Relaxed crystal structures

LaAg2Al3 (P6/mmm), relaxed in r2SCAN:
{"group": "P6/mmm", "cell": {"a": 5.597, "c": 4.397}, "sites": [["La", "1a", 0, 0, 0], ["Ag", "2c", "1/3", "2/3", 0], ["Al", "3g", 0.5, 0, 0.5]]}

LaCd2Al3 (P6/mmm), relaxed in r2SCAN:
{"group": "P6/mmm", "cell": {"a": 5.79, "c": 4.51}, "sites": [["La", "1a", 0, 0, 0], ["Cd", "2c", "1/3", "2/3", 0], ["Al", "3g", 0.5, 0, 0.5]]}

La4Pt3Ag (Pmm2), relaxed in r2SCAN:
{"group": "Pmm2", "cell": {"a": 4.015, "b": 4.666, "c": 11.163}, "sites": [["La", "1a", 0, 0, 0], ["La", "1b", 0, 0.5, 0.2817], ["La", "1c", 0.5, 0, 0.5009], ["La", "1d", 0.5, 0.5, 0.7615], ["Pt", "1a", 0, 0, 0.7299], ["Pt", "1b", 0, 0.5, 0.5451], ["Pt", "1c", 0.5, 0, 0.2234], ["Ag", "1d", 0.5, 0.5, 0.0564]]}

LaY3Pt3Ag (Pmm2), relaxed in r2SCAN:
{"group": "Pmm2", "cell": {"a": 3.801, "b": 4.599, "c": 10.766}, "sites": [["La", "1a", 0, 0, 0], ["Y", "1b", 0, 0.5, 0.2952], ["Y", "1c", 0.5, 0, 0.5059], ["Y", "1d", 0.5, 0.5, 0.7629], ["Pt", "1a", 0, 0, 0.7259], ["Pt", "1b", 0, 0.5, 0.5548], ["Pt", "1c", 0.5, 0, 0.2346], ["Ag", "1d", 0.5, 0.5, 0.0668]]}

LaRh5Si2 (Immm), relaxed in r2SCAN:
{"group": "Immm", "cell": {"a": 3.889, "b": 6.696, "c": 9.894}, "sites": [["La", "2a", 0, 0, 0], ["Rh", "2d", 0.5, 0, 0.5], ["Rh", "8l", 0, 0.1996, 0.3507], ["Si", "4j", 0.5, 0, 0.2681]]}

LaHg2Bi (P4/mmm), relaxed in r2SCAN:
{"group": "P4/mmm", "cell": {"a": 4.668, "c": 5.229}, "sites": [["La", "1a", 0, 0, 0], ["Hg", "2e", 0, 0.5, 0.5], ["Bi", "1c", 0.5, 0.5, 0]]}

LaTl2In (P4/mmm), relaxed in r2SCAN:
{"group": "P4/mmm", "cell": {"a": 4.848, "c": 4.82}, "sites": [["La", "1a", 0, 0, 0], ["Tl", "2e", 0, 0.5, 0.5], ["In", "1c", 0.5, 0.5, 0]]}

LaHg2Bi (Fm-3m), relaxed in PBEsol:
{"group": "Fm-3m", "cell": {"a": 7.544}, "sites": [["La", "4a", 0, 0, 0], ["Bi", "4b", 0.5, 0.5, 0.5], ["Hg", "8c", 0.25, 0.25, 0.25]]}

LaHg2Bi (P4/mmm), relaxed in PBEsol:
{"group": "P4/mmm", "cell": {"a": 4.619, "c": 5.015}, "sites": [["La", "1a", 0, 0, 0], ["Hg", "2e", 0, 0.5, 0.5], ["Bi", "1c", 0.5, 0.5, 0]]}
